Relaxed structures: amorphous In45Sn32Zn23 oxide

A learned potential made each cell by melting and quenching, and DFT then relaxed it at 0 K.

A cell of the glass, with its volume free (In18O62Sn13Zn9), relaxed in r2SCAN+rVV10:
102
Lattice="10.8525 0 0 0 10.8525 0 0 0 10.8525" pbc="T T T"
In 1.192 7.015 0.178
Sn 1.405 1.643 0.337
In 10.093 4.293 0.329
O 5.563 5.873 0.594
O 7.763 7.747 0.647
In 3.261 9.49 0.591
In 5.228 1.401 0.717
O 10.312 2.323 1.217
Sn 6.516 4.215 1.18
O 5.21 9.397 1.176
In 3.589 5.463 1.288
O 2.853 7.553 1.331
O 7.14 0.251 1.395
O 10.791 7.919 1.691
O 1.691 10.335 1.686
O 1.209 5.197 1.841
O 9.675 10.429 1.769
O 4.659 3.709 1.952
O 2.117 2.307 2.089
O 9.421 5.445 2.067
Sn 8.74 1.337 2.195
O 7.554 2.931 2.326
Sn 7.946 6.894 2.386
O 4.751 1.161 2.764
Sn 0.21 9.579 2.91
In 5.865 10.183 3.002
O 6.79 5.394 3.091
Sn 0.04 6.432 3.09
In 2.746 0.623 3.258
In 0.865 3.426 3.298
Zn 3.019 7.74 3.309
O 3.651 5.889 3.41
O 6.701 8.2 3.452
O 3.69 9.525 3.567
O 0.717 0.455 3.901
O 9.842 2.641 3.93
O 9.213 7.361 3.875
O 8.183 0.484 4.009
In 4.636 3.109 3.951
O 1.144 8.025 4.011
Zn 7.946 3.677 4.201
In 5.513 6.509 4.459
O 0.689 5.254 4.611
O 2.572 3.291 4.713
O 9.944 9.662 4.845
O 6.405 2.581 4.865
Sn 9.956 0.924 5.109
In 8.017 8.789 5.088
O 5.848 10.235 5.077
O 3.366 0.686 5.294
O 3.891 7.517 5.397
In 2.806 5.441 5.478
O 4.852 4.693 5.554
O 8.432 4.918 5.596
Sn 3.863 9.571 5.629
Sn 6.765 0.968 5.973
In 0.389 8.457 6.002
O 6.806 7.299 6.078
Zn 10.255 5.206 6.151
O 8.615 1.549 6.5
In 2.287 1.996 6.499
O 0.334 1.418 6.593
O 2.097 9.281 6.705
O 10.059 7.032 6.794
O 7.655 9.978 6.885
Sn 7.3 5.605 7.098
O 5.342 1.544 7.311
O 2.26 6.241 7.39
O 4.704 9.267 7.41
O 0.192 4.068 7.474
In 5.036 3.695 7.571
O 2.989 3.572 7.733
Zn 6.552 8.612 7.706
O 10.428 9.667 7.679
Zn 10.035 2.49 7.846
O 7.093 3.752 7.786
O 5.385 5.809 8.104
Zn 8.854 0.019 8.237
O 2.541 0.758 8.177
In 3.9 7.318 8.443
Sn 1.364 10.034 8.546
In 4.422 0.138 8.644
O 7.994 6.66 8.617
Sn 1.602 4.761 8.741
In 9.743 7.678 8.774
O 9.003 1.702 9.217
O 2.999 9.062 9.421
Zn 7.556 2.873 9.478
O 5.836 8.206 9.472
O 8.553 9.497 9.694
O 10.823 5.821 9.787
O 6.007 0.223 9.882
O 0.429 8.563 9.872
O 0.516 0.335 10.014
O 2.817 5.855 10.044
Zn 6.676 6.471 10.027
O 1.088 3.38 10.202
O 5.888 2.995 10.485
O 8.066 4.491 10.698
O 3.326 0.803 10.831
Sn 6.827 9.458 10.789
Zn 10.091 9.941 10.818

A cell of the glass, with its volume free (In18O62Sn13Zn9), relaxed in r2SCAN+rVV10:
102
Lattice="11.0217 0 0 0 11.0217 0 0 0 11.0217" pbc="T T T"
Sn 10.876 1.388 0.063
O 8.989 6.945 0.134
O 3.836 3.006 0.475
O 0.172 5.498 0.599
Sn 7.144 0.708 0.732
O 0.55 10.674 0.792
In 2.242 6.1 0.904
O 9.127 0.65 1.001
O 4.281 6.1 1.122
O 1.136 7.981 1.053
O 9.098 3.506 1.225
Zn 7.086 6.614 1.216
Zn 5.246 4.338 1.438
O 6.497 2.443 1.577
O 0.513 2.341 1.667
In 10.264 7.442 1.782
Zn 2.488 2.574 1.987
O 3.549 0.848 2.105
Sn 10.827 4.19 2.104
O 1.814 4.654 2.449
O 6.556 11.014 2.507
Zn 4.447 7.283 2.583
In 10.233 10.782 2.591
O 6.896 5.037 2.761
O 6.499 7.66 2.764
O 4.095 9.107 2.815
In 8.038 3.34 3.043
O 4.39 3.393 3.025
O 9.972 5.82 2.978
O 9.519 8.92 2.977
Sn 5.3 1.585 3.081
In 2.845 10.436 3.746
In 5.963 9.426 3.858
O 0.862 11.009 3.864
O 2 2.482 4.031
O 10.222 3.507 3.989
O 3.729 6.133 4.063
O 9.491 1.012 4.163
Sn 3 4.247 4.195
O 6.81 2.302 4.348
In 6.585 6.321 4.389
O 4.672 0.306 4.522
Sn 0.296 1.771 4.779
In 10.471 5.531 5.01
O 0.19 7.496 5.078
In 9.409 8.679 5.103
O 7.622 9.841 5.098
In 2.273 7.184 5.2
O 5.55 7.914 5.339
In 7.744 0.81 5.442
O 1.542 5.074 5.395
O 8.496 6.794 5.451
O 2.649 9.157 5.489
O 3.938 3.432 5.889
O 6.598 5.011 5.995
Zn 3.976 1.341 6.06
O 2.195 0.691 6.253
Zn 1.255 9.925 6.526
O 10.304 9.933 6.537
O 0.042 2.131 6.729
O 9.614 4.614 6.662
O 5.856 1.411 6.811
In 5.765 3.481 7.045
Zn 2.735 4.641 6.976
O 3.194 6.597 7.038
Sn 8.014 5.792 7.209
O 8.589 1.256 7.27
In 4.947 7.898 7.258
Sn 9.558 2.962 7.806
In 1.672 1.354 8.132
O 1.944 3.418 8.158
O 7.642 3.898 8.242
O 6.652 6.931 8.235
Sn 9.649 10.671 8.282
O 9.274 6.821 8.426
O 4.978 9.666 8.384
In 6.058 0.472 8.648
O 4.722 4.377 8.624
O 7.737 10.068 8.577
O 0.94 10.391 8.588
Zn 2.484 6.649 8.826
O 3.975 1.507 9.027
O 10.154 1.435 9.234
O 4.2 7.307 9.42
O 0.815 7.412 9.383
O 9.925 4.078 9.544
Zn 5.51 5.88 9.625
In 8.066 8.231 9.577
Sn 3.258 3.444 9.66
Sn 10.409 6.024 9.871
O 9.907 9.417 9.917
O 7.295 1.693 10.008
O 2.341 5.185 10.076
O 1.693 1.737 10.283
Sn 4.801 8.981 10.292
Sn 0.923 9.238 10.385
In 7.907 3.658 10.458
O 2.958 9.712 10.65
O 5.52 10.873 10.81
In 3.501 0.74 11.018
O 6.568 5.093 11.016
O 6.489 8.177 10.955

A cell of the glass, with its volume free (In18O62Sn13Zn9), relaxed in r2SCAN+rVV10:
102
Lattice="11.0097 0 0 0 11.0097 0 0 0 11.0097" pbc="T T T"
O 7.379 2.735 0.061
O 10.736 2.975 0.121
Zn 6.957 0.881 0.236
O 1 8.395 0.228
O 8.756 7.775 0.391
Sn 0.748 1.298 0.623
In 10.611 6.767 0.698
O 9.075 5.212 0.762
O 2.366 10.947 0.998
O 5.356 0.744 1.479
O 4.638 3.612 1.544
Zn 7.482 6.412 1.486
In 3.578 1.812 1.583
In 3.869 6.875 1.59
In 8.844 9.515 1.55
Zn 10.088 3.972 1.739
O 0.748 5.158 1.704
O 10.601 0.104 1.866
O 5.752 7.475 1.943
Sn 1.27 9.361 1.944
O 1.671 2.501 2.115
O 10.717 8.193 2.449
O 7.932 0.265 2.584
O 2.897 8.377 2.665
O 8.199 8.12 2.998
O 6.949 5.28 3.088
O 9.54 2.903 3.158
Sn 6.091 0.79 3.315
In 1.689 4.327 3.325
O 3.499 5.511 3.321
In 5.23 4.261 3.545
Sn 9.559 0.969 3.606
O 1.487 10.372 3.675
O 6.602 2.596 3.834
O 3.988 1.201 3.889
In 6.342 7.956 3.852
O 5.522 9.98 3.853
In 3.493 9.967 4.044
In 8.209 4.099 4.252
In 9.824 7.739 4.305
O 9.635 10.106 4.489
O 1.066 5.772 4.74
O 8.988 5.989 4.934
O 0.03 1.294 4.987
O 1.841 3.215 5.085
In 2.985 6.647 5.168
O 5.178 6.801 5.272
Sn 0.487 10.372 5.436
O 4.65 3.577 5.518
O 8.411 1.303 5.586
Sn 3.323 2.035 5.646
O 2.996 8.669 5.601
O 7.087 8.792 5.68
O 0.157 8.439 5.779
O 9.973 3.766 5.923
Zn 8.2 10.3 5.889
O 2.444 0.151 6.073
O 7.305 4.224 6.253
Sn 0.925 4.524 6.438
Sn 10.114 1.91 6.764
Sn 8.909 5.345 6.889
Sn 6.085 7.559 6.94
O 2.65 5.457 6.955
In 7.04 2.393 7.111
O 5.707 0.864 7.256
O 10.795 5.909 7.32
O 10.744 11 7.309
O 7.945 7.008 7.383
O 4.948 9.25 7.434
Sn 3.025 9.667 7.376
In 4.428 4.493 7.454
O 3.263 2.52 7.587
Zn 0.082 7.764 7.597
O 0.616 2.874 7.738
O 8.167 10.545 7.858
O 5.03 6.367 8.153
O 1.881 8.304 8.175
O 8.801 2.208 8.309
Sn 6.32 10.305 8.487
Zn 1.712 1.569 8.716
Zn 4.508 1.595 8.797
O 5.52 3.346 8.869
O 8.677 5.091 8.887
O 3.02 11.008 8.872
O 9.949 8.465 8.975
O 6.641 8.448 9.146
Sn 9.736 10.419 9.142
In 8.266 7.095 9.5
O 0.258 0.488 9.863
In 2.208 7.27 9.903
O 5.446 0.234 9.997
O 0.67 5.862 10.033
Zn 5.285 7.236 9.957
In 9.005 3.505 10.066
O 2.394 2.331 10.562
Zn 3.692 10.251 10.613
O 6.545 5.989 10.704
O 3.876 8.335 10.687
O 8.465 10.666 10.75
In 5.801 4.083 10.86
In 1.671 4.29 10.95
O 3.357 5.656 10.93

A cell of the glass, with its volume free (In18O63Sn13Zn10), relaxed in r2SCAN+rVV10:
104
Lattice="11.0434 0 0 0 11.0434 0 0 0 11.0434" pbc="T T T"
Sn 0.436 2.419 0.022
O 4.063 3.926 0.072
In 0.298 6.376 0.129
In 4.171 5.985 0.177
O 7.34 10.916 0.181
In 5.216 10.284 0.282
In 6.884 1.971 0.4
Zn 2.569 8.618 0.359
O 3.182 10.598 0.44
O 4.492 8.206 0.551
O 9.822 2.88 1.02
Sn 10.677 9.987 1.136
O 0.813 8.245 1.202
In 3.434 2.297 1.36
O 7.507 3.841 1.377
O 6.577 6.682 1.735
O 1.411 2.721 1.824
O 9.186 8.681 1.819
O 10.693 5.664 1.985
O 3.791 6.298 2.242
O 5.862 9.769 2.316
O 9.633 0.39 2.364
O 7.11 1.324 2.525
Sn 4.984 7.929 2.532
In 7.868 10.217 2.461
O 1.003 10.406 2.628
Sn 8.862 2.299 2.671
Sn 6.971 5.043 2.881
O 4.309 1.515 3.003
In 9.691 7.133 3.139
Zn 1.57 8.604 3.129
In 0.583 4.197 3.17
O 3.421 8.995 3.356
O 5.318 4.317 3.591
In 0.473 0.834 3.883
O 10.402 2.595 3.942
Zn 3.615 5.246 3.853
O 7.862 3.416 4.067
O 8.114 6.154 4.051
In 3.873 10.87 4.128
In 5.835 2.313 4.261
O 2.275 3.971 4.292
O 0.092 8.046 4.305
O 5.775 7.849 4.423
O 8.412 9.409 4.438
O 10.624 5.26 4.769
O 2.253 0.909 5.027
O 2.872 6.643 5.026
Zn 6.68 9.64 5.108
O 5.747 0.327 5.211
Zn 7.281 6.913 5.637
In 0.91 6.591 5.678
O 10.873 10.99 5.685
In 9.341 3.924 5.753
O 4.7 2.957 5.935
In 4.238 7.864 5.903
In 9.9 9.137 5.915
In 2.613 2.785 5.973
O 3.634 9.897 6.097
Zn 1.768 10.248 6.429
O 0.48 2.827 6.576
O 8.986 7.325 6.619
O 8.918 2.015 6.741
O 7.447 4.145 6.737
Zn 5.489 4.493 6.816
O 5.808 6.394 6.829
O 0.822 8.486 6.881
O 6.201 9.021 6.9
Sn 10.56 1.108 7.387
In 5.189 10.84 7.371
O 1.402 5.69 7.481
O 9.831 4.762 7.844
O 9.428 10.312 7.865
Sn 7.462 2.608 8.04
O 3.875 7.839 8.006
O 1.13 0.119 8.056
O 2.682 3.41 8.071
O 6.939 0.662 8.298
Sn 0.682 4.002 8.306
O 5.649 3.395 8.533
Sn 9.267 6.576 8.484
Sn 5.813 7.703 8.494
O 3.82 0.779 8.589
In 1.961 7.386 8.556
Zn 10.927 9.402 8.961
O 10.806 2.273 9.091
O 7.83 7.945 9.139
O 10.905 7.361 9.276
Sn 4.04 2.711 9.415
O 5.864 9.578 9.412
Sn 7.931 10.154 9.376
O 1.768 9.212 9.636
Sn 2.245 0.099 9.779
O 8.074 2.72 9.913
O 5.799 6.293 9.916
O 0.514 4.379 10.337
O 2.365 2.043 10.429
O 9.647 9.744 10.414
O 9.009 5.96 10.474
O 2.322 6.627 10.514
Zn 8.893 4.151 10.905
O 0.529 0.384 11.028
O 4.971 1.505 11
Zn 7.351 6.81 11.011

A cell of the glass, with its volume free (In18O62Sn13Zn9), relaxed in r2SCAN+rVV10:
102
Lattice="10.9514 0 0 0 10.9514 0 0 0 10.9514" pbc="T T T"
O 8.17 4.851 0.143
O 5.453 5.452 0.075
In 1.835 8.559 0.103
O 3.496 1.896 0.19
Zn 4.187 10.798 0.221
Sn 7.239 0.704 0.288
Zn 9.987 5.186 0.713
O 6.288 2.508 0.838
O 0.846 5.565 0.757
Sn 6.958 6.225 1.045
O 3.01 6.933 1.225
O 0.113 8.514 1.191
O 5.802 10.671 1.333
O 8.736 1.34 1.541
O 1.331 0.891 1.568
In 10.731 2.245 1.621
O 3.032 9.515 1.595
O 3.845 4.128 1.848
O 8.54 7.354 1.875
In 7.65 3.173 2.31
O 9.598 3.988 2.305
O 5.883 7.54 2.269
In 2.054 5.336 2.366
In 3.029 2.295 2.453
O 6.753 5.029 2.747
Sn 3.845 7.96 2.712
O 1.247 3.394 2.903
Sn 1.758 10.481 2.979
In 10.78 7.828 3.134
Zn 9.123 0.196 3.202
O 3.534 0.488 3.19
In 5.615 0.066 3.344
Sn 7.457 8.119 3.477
O 10.755 10.029 3.488
O 7.574 10.075 3.569
O 6.784 1.889 3.709
In 4.929 4.727 3.742
O 0.472 5.902 3.725
O 1.941 8.544 3.805
O 9.995 1.867 3.879
O 3.501 6.255 3.892
O 4.808 9.056 4.041
Sn 10.549 4.09 4.142
O 4.16 2.851 4.317
O 9.2 7.751 4.475
O 1.668 0.337 5.03
O 8.888 4.399 5.251
Sn 5.832 2.336 5.411
O 5.235 0.241 5.456
O 6.838 7.832 5.454
In 10.815 1.153 5.642
O 5.967 4.425 5.608
O 0.455 3.242 5.746
Zn 2.77 6.449 5.844
In 1.246 9.215 5.757
Zn 7.555 5.587 6.003
Sn 5.127 8.949 5.995
In 3.299 0.842 6.365
In 8.785 8.451 6.396
O 1.125 7.318 6.538
O 10.385 9.994 6.481
O 3.248 4.726 6.55
O 7.344 1.999 6.703
O 3.046 9.738 6.672
Zn 8.943 3.178 6.777
O 4.21 7.345 6.829
O 4.72 2.186 7.169
In 1.72 3.646 7.316
O 9.952 1.511 7.478
O 9.298 6.743 7.472
In 4.957 4.78 7.669
O 6.749 5.855 7.795
O 5.415 9.661 7.786
O 2.009 1.678 7.896
O 8.075 9.675 7.916
Sn 6.361 1.671 8.414
O 0.743 5.012 8.439
Sn 0.251 6.958 8.357
O 8.98 3.951 8.513
In 3.507 8.774 8.483
Sn 9.737 10.64 8.471
Sn 8.276 5.687 9.104
O 10.645 8.865 9.118
O 5.816 3.448 9.152
O 2.081 7.396 9.338
Zn 9.828 2.49 9.449
In 6.546 9.074 9.435
O 8.09 1.416 9.497
O 3.396 4.609 9.698
O 5.728 0.329 9.771
O 2.665 10.247 9.935
O 10.662 0.574 9.956
In 1.713 1.202 10.02
O 10.005 6.451 9.997
O 4.7 8.252 10.117
Zn 1.489 4.632 10.192
O 7.486 7.3 10.217
Zn 3.924 6.476 10.42
O 0.444 2.948 10.637
O 8.091 9.891 10.704
Sn 4.744 3.553 10.908
In 9.407 8.314 10.901
